Relaxed surfaces of AuLiF6 (R-3)

Miller indices refer to the conventional cell with roughly a = 5.0 Å, c = 13.5 Å. A slab's termination, or an adsorbate's site, needn't be the most stable one. Unless it was free, the lattice is the bulk crystal's, which may come from another functional.

A (01-12) slab (3 Au, 18 F and 3 Li atoms), relaxed in r2SCAN+rVV10:
24
Lattice="4.8635 0 0 0 5.3295 0 0 0 24.8618" pbc="T T F"
F 0.71 0.671 7.07
F 4.023 2.511 8.258
F 3.32 5.219 8.271
Au 4.861 0.883 8.805
Li 2.487 3.575 8.954
F 1.544 1.879 9.318
F 0.83 4.575 9.331
F 4.134 1.112 10.575
F 3.229 3.77 10.715
F 0.899 3.03 11.838
F 1.627 0.306 11.862
Li 0 1.337 12.431
Au 2.432 4.002 12.431
F 3.236 2.367 13
F 3.964 4.973 13.023
F 1.634 4.233 14.147
F 0.73 1.562 14.287
F 3.319 0.795 15.544
F 4.034 3.428 15.531
Li 2.376 4.428 15.908
Au 0.002 1.79 16.057
F 0.84 0.162 16.604
F 1.543 2.784 16.591
F 4.154 2.003 17.792

A (0001) slab (6 Au, 36 F and 6 Li atoms), relaxed in r2SCAN+rVV10:
48
Lattice="4.8635 0 0 0 8.4239 0 0 0 27.8093" pbc="T T F"
F 3.251 0.206 8.24
F 0.867 1.438 8.29
F 3.184 2.849 8.289
F 0.775 4.194 8.31
F 3.327 5.505 8.26
F 0.708 6.905 8.262
Li 0.004 8.381 9.229
Au 2.429 1.511 9.361
Au 4.851 5.525 9.368
F 1.617 0.083 10.414
F 4.026 1.43 10.439
F 4.062 6.982 10.409
F 1.633 2.787 10.535
F 4.093 4.208 10.526
F 1.543 5.617 10.51
Li 2.423 6.972 11.593
Li 0.007 2.843 11.665
F 0.742 1.356 12.785
F 3.234 2.873 12.806
F 0.873 4.191 12.808
F 3.187 5.575 12.803
F 0.802 7.107 12.779
F 3.318 8.383 12.781
Au 0 0 13.905
Au 2.432 4.212 13.905
F 1.545 0.041 15.028
F 4.061 1.317 15.03
F 1.676 2.849 15.007
F 3.991 4.233 15.002
F 1.63 5.551 15.003
F 4.121 7.068 15.025
Li 4.857 5.581 16.144
Li 2.441 1.452 16.216
F 3.32 2.807 17.3
F 0.77 4.216 17.284
F 3.23 5.637 17.275
F 0.802 1.442 17.401
F 0.837 6.994 17.37
F 3.247 8.341 17.395
Au 0.012 2.898 18.442
Au 2.435 6.913 18.448
Li 4.86 0.043 18.58
F 4.155 1.519 19.547
F 1.537 2.919 19.549
F 4.088 4.23 19.5
F 1.679 5.575 19.521
F 3.997 6.986 19.519
F 1.612 8.218 19.57

A (2-1-16) slab (7 Au, 42 F and 7 Li atoms), relaxed in r2SCAN+rVV10:
56
Lattice="7.2151 0 0 -3.2784 7.7597 0 0 0 26.8858" pbc="T T F"
F 0.524 3.427 7.012
F -0.384 5.936 7.152
F 5.358 3.97 8.16
Au -0.054 4.566 8.401
F 1.75 5.178 8.606
Li 3.519 4.401 8.661
F 3.981 0.191 8.771
F 2.945 2.626 8.753
F 0.281 3.155 9.678
F -0.665 5.713 9.824
F 1.531 0.634 9.868
Au 3.295 1.329 10.112
Li -0.277 1.411 10.24
F 5.054 2.047 10.326
F 3.985 4.803 10.445
F 2.998 7.283 10.441
F 3.641 0.026 11.459
F 2.612 2.513 11.473
F 1.545 5.25 11.521
Li -0.319 5.94 11.726
Au 3.293 5.964 11.796
F 0.041 1.578 12.13
F -0.967 4.076 12.086
F -2.166 6.663 12.057
F 3.604 4.636 13.126
F 2.608 7.122 13.144
F 4.805 2.061 13.178
Au -0.658 2.77 13.443
Li 2.949 2.77 13.443
F 1.093 3.479 13.707
F 0.012 6.178 13.742
F 2.294 0.905 13.76
F -0.35 1.465 14.8
F -1.358 3.962 14.756
F -2.429 6.637 14.829
Au -0.673 7.336 15.09
Li 2.94 7.36 15.16
F 4.354 0.29 15.364
F 3.287 3.027 15.413
F 2.257 5.514 15.427
F 1.914 0.737 16.441
F -0.378 6.017 16.445
F 0.844 3.493 16.559
Li -1.04 4.13 16.646
Au 2.603 4.211 16.774
F 4.367 4.906 17.017
F 3.285 7.587 17.061
F 5.618 2.385 17.208
F 2.954 2.914 18.133
F 1.918 5.349 18.114
Li 2.379 1.139 18.225
F 4.149 0.362 18.28
Au 5.953 0.974 18.485
F 0.54 1.57 18.726
F 3.005 7.364 19.734
F 5.374 2.113 19.874

A (11-26) slab (7 Au, 42 F and 7 Li atoms), relaxed in r2SCAN+rVV10:
56
Lattice="7.2151 0 0 -3.2784 7.7597 0 0 0 27.9051" pbc="T T F"
F 1.62 3.927 7.053
F 0.724 1.915 8.568
F -0.485 4.275 8.671
F -1.655 6.975 8.785
Au 1.318 3.675 8.896
F 3.124 3.061 9.079
Li 4.974 3.677 9.201
F 1.927 5.481 9.218
F 5.572 2.337 10.408
F 4.547 5.073 10.366
F 3.488 7.516 10.394
Au -1.963 6.827 10.642
Li 1.707 6.69 10.701
F 1.009 3.443 10.788
F 2.013 0.818 10.917
F -0.199 6.131 10.866
F 4.581 0.425 11.971
F 3.5 2.89 12.006
F 2.358 5.544 12.091
Li 1.612 2.261 12.227
Au 5.252 2.186 12.291
F -2.27 6.648 12.535
F -0.204 1.502 12.564
F -1.301 3.951 12.582
F 1.31 3.644 13.65
F 2.309 1.036 13.748
F 0.224 6.103 13.651
Li -1.633 5.407 13.953
Au 1.975 5.407 13.953
F 4.919 2.017 14.157
F 3.726 4.71 14.254
F 2.64 7.17 14.255
F 0.217 1.551 15.341
F -1.965 6.863 15.323
F -0.995 4.166 15.37
Au 1.976 0.868 15.614
Li 5.616 0.792 15.678
F 1.592 5.27 15.814
F 3.728 0.164 15.899
F 2.647 2.628 15.934
F 5.215 2.236 16.989
F 4.149 4.683 17.039
F 2.941 7.371 17.117
Li 2.243 4.123 17.204
Au -1.303 3.987 17.264
F 1.656 0.717 17.497
F 0.462 3.297 17.511
F -0.597 5.741 17.539
F 2.022 5.333 18.687
Li -1.024 7.136 18.704
F 0.826 7.752 18.826
Au 2.631 7.138 19.01
F -1.61 3.839 19.12
F 4.435 6.539 19.234
F 6.504 1.138 19.337
F 2.33 6.886 20.853

A (01-12) slab (5 Au, 30 F and 5 Li atoms), relaxed in r2SCAN+rVV10 with the first 14 atoms held:
40
Lattice="4.8635 0 0 0 5.3295 0 0 0 32.0216" pbc="T T F"
F 3.235 2.358 12.974
F 3.983 4.963 12.989
F 1.684 4.23 14.172
F 0.748 1.554 14.27
F 3.312 0.821 15.453
F 4.06 3.426 15.468
Au 0 1.782 16.011
Li 2.432 4.447 16.011
F 0.803 0.139 16.553
F 1.551 2.744 16.569
F 4.116 2.011 17.752
F 3.18 4.664 17.85
F 1.628 1.207 19.048
F 0.881 3.931 19.032
F 0.699 0.668 7.059
F 4.004 2.511 8.237
F 3.306 5.218 8.253
Au 4.844 0.886 8.79
Li 2.473 3.575 8.941
F 1.523 1.883 9.31
F 0.814 4.581 9.325
F 4.113 1.117 10.557
F 3.2 3.773 10.701
F 1.628 0.312 11.881
F 0.888 3.038 11.861
Li 4.85 1.332 12.391
Au 2.433 4.001 12.434
Li 0.013 2.233 19.631
Au 2.43 4.893 19.588
F 3.235 3.253 20.141
F 3.976 0.527 20.16
F 1.663 5.122 21.32
F 0.751 2.448 21.464
F 3.34 1.682 22.711
F 4.05 4.313 22.696
Li 2.39 5.319 23.08
Au 0.019 2.679 23.231
F 0.859 1.054 23.785
F 1.558 3.676 23.768
F 4.165 2.897 24.963
